Relaxed crystal structures

CaFe4Au3O12 (Im-3), relaxed in r2SCAN:
{"group": "Im-3", "cell": {"a": 7.537}, "sites": [["Au", "6b", 0, 0.5, 0.5], ["Ca", "2a", 0, 0, 0], ["Fe", "8c", 0.25, 0.25, 0.25], ["O", "24g", 0, 0.1754, 0.2992]]}

CaAg3Fe4O12 (Im-3), relaxed in r2SCAN:
{"group": "Im-3", "cell": {"a": 7.421}, "sites": [["Ag", "6b", 0, 0.5, 0.5], ["Ca", "2a", 0, 0, 0], ["Fe", "8c", 0.25, 0.25, 0.25], ["O", "24g", 0, 0.1917, 0.2908]]}

LaAg3Fe4O12 (Im-3), relaxed in r2SCAN:
{"group": "Im-3", "cell": {"a": 7.584}, "sites": [["Ag", "6b", 0, 0.5, 0.5], ["La", "2a", 0, 0, 0], ["Fe", "8c", 0.25, 0.25, 0.25], ["O", "24g", 0, 0.1778, 0.2989]]}

NaLa3Fe4O12 (I4/mmm), relaxed in r2SCAN:
{"group": "I4/mmm", "cell": {"a": 7.793, "c": 7.563}, "sites": [["Na", "2a", 0, 0, 0], ["La", "2b", 0, 0, 0.5], ["La", "4c", 0, 0.5, 0], ["Fe", "8f", 0.25, 0.25, 0.25], ["O", "8h", 0.2259, 0.2259, 0], ["O", "16n", 0, 0.2563, 0.2834]]}

Ca3LaFe4O12 (Cm), relaxed in r2SCAN:
{"group": "Cm", "cell": {"a": 10.727, "b": 7.575, "c": 7.586, "beta": 134.57}, "sites": [["Ca", "2a", 0, 0, 0], ["Ca", "2a", 0.0031, 0, 0.5437], ["Ca", "2a", 0.4654, 0, 0.9544], ["La", "2a", 0.5047, 0, 0.5014], ["Fe", "4b", 0.2439, 0.25, 0.4871], ["Fe", "4b", 0.254, 0.2538, 0.0075], ["O", "2a", 0.2286, 0, 0.0074], ["O", "2a", 0.2356, 0, 0.4463], ["O", "2a", 0.7714, 0, 0.9799], ["O", "2a", 0.7758, 0, 0.5591], ["O", "4b", 0.0087, 0.2744, 0.7817], ["O", "4b", 0.2181, 0.2217, 0.7068], ["O", "4b", 0.2982, 0.2757, 0.2983], ["O", "4b", 0.4983, 0.218, 0.205]]}

YNi3Fe4O12 (Im-3), relaxed in r2SCAN:
{"group": "Im-3", "cell": {"a": 7.296}, "sites": [["Ni", "6b", 0, 0.5, 0.5], ["Y", "2a", 0, 0, 0], ["Fe", "8c", 0.25, 0.25, 0.25], ["O", "24g", 0, 0.1749, 0.3035]]}

NaFe4Au3O12 (Cc), relaxed in r2SCAN:
{"group": "Cc", "cell": {"a": 10.642, "b": 7.531, "c": 10.511, "beta": 90.49}, "sites": [["Na", "4a", 0, 0.248, 0], ["Fe", "4a", 0.0051, 0.001, 0.2491], ["Fe", "4a", 0.0046, 0.498, 0.7497], ["Fe", "4a", 0.2494, 0.0003, 0.0007], ["Fe", "4a", 0.2509, 0.4993, 0.4991], ["Au", "4a", 0.0011, 0.2524, 0.5009], ["Au", "4a", 0.2532, 0.2501, 0.2512], ["Au", "4a", 0.2535, 0.2493, 0.75], ["O", "4a", 0.066, 0.237, 0.7609], ["O", "4a", 0.0864, 0.0556, 0.4067], ["O", "4a", 0.0858, 0.4502, 0.407], ["O", "4a", 0.1497, 0.4311, 0.1568], ["O", "4a", 0.1553, 0.0732, 0.1492], ["O", "4a", 0.2454, 0.2487, 0.9403], ["O", "4a", 0.26, 0.2483, 0.5597], ["O", "4a", 0.3494, 0.4282, 0.3518], ["O", "4a", 0.3563, 0.0681, 0.3448], ["O", "4a", 0.4161, 0.4452, 0.0954], ["O", "4a", 0.4171, 0.0506, 0.0963], ["O", "4a", 0.4406, 0.2617, 0.7395]]}

CaFe4Au3O12 (Im-3), relaxed in r2SCAN+U:
{"group": "Im-3", "cell": {"a": 7.577}, "sites": [["Au", "6b", 0, 0.5, 0.5], ["Ca", "2a", 0, 0, 0], ["Fe", "8c", 0.25, 0.25, 0.25], ["O", "24g", 0, 0.1746, 0.3013]]}
